Relaxed structures: Li2O

In Li2O, every Li atom was replaced by Na or K. Each began in the structure of Li2O, and the atoms and the lattice relaxed within its symmetry.

Li2O (Pnma), relaxed in optB88-vdW (SIESTA):
{"group": "Pnma", "cell": {"a": 5.159, "b": 3.144, "c": 5.918}, "sites": [["Li", "4c", 0.0144, 0.25, 0.8389], ["Li", "4c", 0.1423, 0.25, 0.4204], ["O", "4c", 0.2447, 0.75, 0.6012]]}
